Relaxed structures: CaLaRu4Ge4

In CaLaRu4Ge4, every Ru atom was replaced by Fe, Ni or Rh. Each began in the structure of CaLaRu4Ge4, and the atoms and the lattice relaxed within its symmetry.

CaLaRu4Ge4 (P4/mmm), relaxed in PBEsol:
{"group": "P4/mmm", "cell": {"a": 4.259, "c": 9.961}, "sites": [["Ca", "1a", 0, 0, 0], ["Ge", "2g", 0, 0, 0.3649], ["Ge", "2h", 0.5, 0.5, 0.1328], ["La", "1d", 0.5, 0.5, 0.5], ["Ru", "4i", 0, 0.5, 0.2491]]}

CaLaRu4Ge4 (P4/mmm), relaxed in HSE06:
{"group": "P4/mmm", "cell": {"a": 4.304, "c": 9.9}, "sites": [["Ca", "1a", 0, 0, 0], ["Ge", "2g", 0, 0, 0.3594], ["Ge", "2h", 0.5, 0.5, 0.1373], ["La", "1d", 0.5, 0.5, 0.5], ["Ru", "4i", 0, 0.5, 0.2487]]}

CaLaRu4Ge4 (P4/mmm), relaxed in HSEsol:
{"group": "P4/mmm", "cell": {"a": 4.269, "c": 9.813}, "sites": [["Ca", "1a", 0, 0, 0], ["Ge", "2g", 0, 0, 0.3603], ["Ge", "2h", 0.5, 0.5, 0.1365], ["La", "1d", 0.5, 0.5, 0.5], ["Ru", "4i", 0, 0.5, 0.2486]]}

CaLaFe4Ge4 (P4/mmm), spin-polarized, relaxed in HSEsol (doubtful):
{"group": "P4/mmm", "cell": {"a": 4.064, "c": 10.775}, "sites": [["Ca", "1a", 0, 0, 0], ["Fe", "4i", 0, 0.5, 0.2475], ["Ge", "2g", 0, 0, 0.3816], ["Ge", "2h", 0.5, 0.5, 0.1163], ["La", "1d", 0.5, 0.5, 0.5]]}

CaLaNi4Ge4 (P4/mmm), relaxed in HSE06:
{"group": "P4/mmm", "cell": {"a": 4.162, "c": 9.749}, "sites": [["Ca", "1a", 0, 0, 0], ["Ge", "2g", 0, 0, 0.3619], ["Ge", "2h", 0.5, 0.5, 0.1347], ["La", "1d", 0.5, 0.5, 0.5], ["Ni", "4i", 0, 0.5, 0.2466]]}

CaLaNi4Ge4 (P4/mmm), relaxed in HSEsol:
{"group": "P4/mmm", "cell": {"a": 4.119, "c": 9.657}, "sites": [["Ca", "1a", 0, 0, 0], ["Ge", "2g", 0, 0, 0.362], ["Ge", "2h", 0.5, 0.5, 0.1345], ["La", "1d", 0.5, 0.5, 0.5], ["Ni", "4i", 0, 0.5, 0.2465]]}

CaLaRh4Ge4 (P4/mmm), relaxed in HSE06:
{"group": "P4/mmm", "cell": {"a": 4.157, "c": 10.482}, "sites": [["Ca", "1a", 0, 0, 0], ["Ge", "2g", 0, 0, 0.3683], ["Ge", "2h", 0.5, 0.5, 0.1243], ["La", "1d", 0.5, 0.5, 0.5], ["Rh", "4i", 0, 0.5, 0.2472]]}

CaLaRh4Ge4 (P4/mmm), relaxed in HSEsol:
{"group": "P4/mmm", "cell": {"a": 4.121, "c": 10.396}, "sites": [["Ca", "1a", 0, 0, 0], ["Ge", "2g", 0, 0, 0.3687], ["Ge", "2h", 0.5, 0.5, 0.1238], ["La", "1d", 0.5, 0.5, 0.5], ["Rh", "4i", 0, 0.5, 0.2471]]}

CaLaFe4Ge4 (P4/mmm), held on the lattice of CaLaRu4Ge4, relaxed in PBEsol:
{"group": "P4/mmm", "cell": {"a": 4.259, "c": 9.961}, "sites": [["Ca", "1a", 0, 0, 0], ["Fe", "4i", 0, 0.5, 0.2508], ["Ge", "2g", 0, 0, 0.3542], ["Ge", "2h", 0.5, 0.5, 0.1479], ["La", "1d", 0.5, 0.5, 0.5]]}

CaLaFe4Ge4 (P4/mmm), held on the lattice of CaLaRu4Ge4, relaxed in HSE06:
{"group": "P4/mmm", "cell": {"a": 4.303, "c": 9.901}, "sites": [["Ca", "1a", 0, 0, 0], ["Fe", "4i", 0, 0.5, 0.251], ["Ge", "2g", 0, 0, 0.3434], ["Ge", "2h", 0.5, 0.5, 0.1587], ["La", "1d", 0.5, 0.5, 0.5]]}

CaLaFe4Ge4 (P4/mmm), held on the lattice of CaLaRu4Ge4, relaxed in HSEsol:
{"group": "P4/mmm", "cell": {"a": 4.27, "c": 9.813}, "sites": [["Ca", "1a", 0, 0, 0], ["Fe", "4i", 0, 0.5, 0.251], ["Ge", "2g", 0, 0, 0.3437], ["Ge", "2h", 0.5, 0.5, 0.1581], ["La", "1d", 0.5, 0.5, 0.5]]}
